Relaxed structures: Hg0.625Zn0.375S0.8125Te0.1875/Zn0.0625Cd0.5Mg0.4375S0.625Se0.375 on Zn0.0625Cd0.9375S(001)

Each layer is strained to the substrate's lattice, and an alloy is one quasirandom cell.

Bulk Zn0.0625Cd0.5Mg0.4375S0.625Se0.375, strained in its (001) plane (8 Cd, 7 Mg, 10 S, 6 Se and 1 Zn atoms), relaxed in r2SCAN+rVV10:
32
Lattice="8.2477 0 0 0 8.2477 0 0 0 11.672" pbc="T T T"
Cd 4.077 4.15 0.587
Cd 0.068 4.166 0.712
Cd 4.11 8.231 0.677
Mg 0 8.219 0.8
S 6.199 0.001 2.131
Se 6.15 4.118 2.196
S 2.117 4.161 2.226
S 2.037 8.17 2.164
Cd 2.098 2.018 3.625
Mg 2.123 6.187 3.591
Cd 6.144 1.981 3.72
Cd 6.135 6.259 3.715
Se 0.091 6.218 5.148
S 4.029 6.27 5.119
S 4.097 1.966 5.21
Se 0.02 2.035 5.27
Cd 4.062 4.146 6.523
Mg 4.114 8.205 6.622
Mg 0.062 4.177 6.651
Mg 0.003 8.195 6.75
S 2.101 0.004 8.028
S 6.144 8.124 8.028
S 2.038 4.151 8.088
Se 6.192 4.241 8.076
Mg 2.119 2.06 9.369
Mg 2.121 6.229 9.405
Cd 6.157 1.994 9.472
Zn 6.113 6.264 9.475
S 4.162 6.219 10.775
Se 8.2 6.276 10.813
Se 0.097 1.985 10.926
S 4.041 2.04 10.861

A superlattice of the two layers (14 Cd, 15 Hg, 9 Mg, 34 S, 9 Se, 5 Te and 10 Zn atoms), relaxed in r2SCAN:
96
Lattice="8.2477 0 0 0 8.2477 0 0 0 34.9463" pbc="T T T"
Hg 4.077 0.021 0.541
Zn 4.087 4.16 0.758
Hg 0.296 8.177 0.867
Hg 0.008 4.245 0.99
S 2.26 4.242 2.244
S 5.974 4.248 2.185
Te 6.186 8.135 2.299
S 2.261 8.143 2.421
Zn 2.314 6.145 3.628
Hg 2.097 2.117 3.711
Hg 6.135 2.218 3.74
Zn 5.93 5.988 3.738
Te 0.02 5.99 4.946
S 0.008 2.169 5.171
S 4.104 6.136 5.175
S 4.115 2.052 5.282
Zn 4.128 4.083 6.434
Zn 4.123 8.242 6.443
Hg 8.197 8.235 6.522
Zn 0.024 3.986 6.591
S 2.119 4.025 7.666
S 6.155 4.016 7.678
S 2.228 0.026 7.802
S 5.983 0.021 7.848
Hg 2.147 6.087 9.108
Hg 5.949 6.063 9.156
Hg 2.092 2.078 9.343
Hg 6.155 2.076 9.414
Te 8.208 6.281 10.733
S 0.027 2.164 10.832
S 4.093 2.247 10.947
S 4.049 5.945 10.883
Hg 4.144 8.195 12.011
Zn 4.098 4.12 12.386
Hg 0.217 0.21 12.463
Hg 8.235 4.191 12.505
S 2.217 4.181 13.807
S 5.998 4.167 13.811
S 2.255 8.154 13.88
Te 6.143 8.205 13.907
Zn 2.204 6.156 15.1
Hg 2.095 2.041 15.267
Zn 5.991 5.981 15.26
Hg 6.135 2.211 15.499
S 4.063 6.149 16.572
Te 0.02 6.181 16.57
S 0.062 2.045 16.85
S 4.045 2.1 16.919
Cd 4.004 4.233 18.233
Cd 4.123 8.154 18.164
Mg 0.013 0.099 18.297
Cd 0.13 4.083 18.343
S 6.213 8.238 19.628
Se 6.153 4.133 19.741
S 2.039 8.175 19.669
S 2.111 4.166 19.897
Cd 2.117 1.967 21.191
Cd 6.115 1.972 21.215
Mg 2.118 6.245 21.157
Cd 6.183 6.274 21.248
S 4.054 6.295 22.63
Se 0.108 6.223 22.707
S 4.112 1.978 22.754
Se 8.246 2.034 22.77
Cd 4.067 4.176 24.036
Mg 4.113 8.215 24.128
Mg 0.079 4.154 24.164
Mg 0.013 8.223 24.257
S 2.103 0.004 25.516
S 6.15 8.133 25.495
S 2.042 4.142 25.599
Se 6.21 4.25 25.575
Mg 2.117 2.042 26.858
Cd 6.174 1.987 26.938
Mg 2.109 6.229 26.885
Zn 6.132 6.288 26.943
S 4.166 6.255 28.213
S 4.052 2.03 28.304
Se 8.201 6.343 28.29
Se 0.101 1.949 28.406
Cd 4.115 4.164 29.641
Cd 0.051 4.182 29.756
Cd 4.103 8.243 29.808
Mg 8.245 8.231 30.023
S 2.125 4.228 31.214
S 6.162 0.016 31.309
Se 6.162 4.103 31.262
S 2.066 8.212 31.345
Cd 2.09 2.161 32.665
Mg 2.169 6.156 32.67
Cd 6.082 6.213 32.808
Cd 6.125 2.024 32.87
Se 0.096 6.167 34.116
Se 0.053 2.106 34.32
S 4.046 2.258 34.31
S 4.012 6.031 34.25
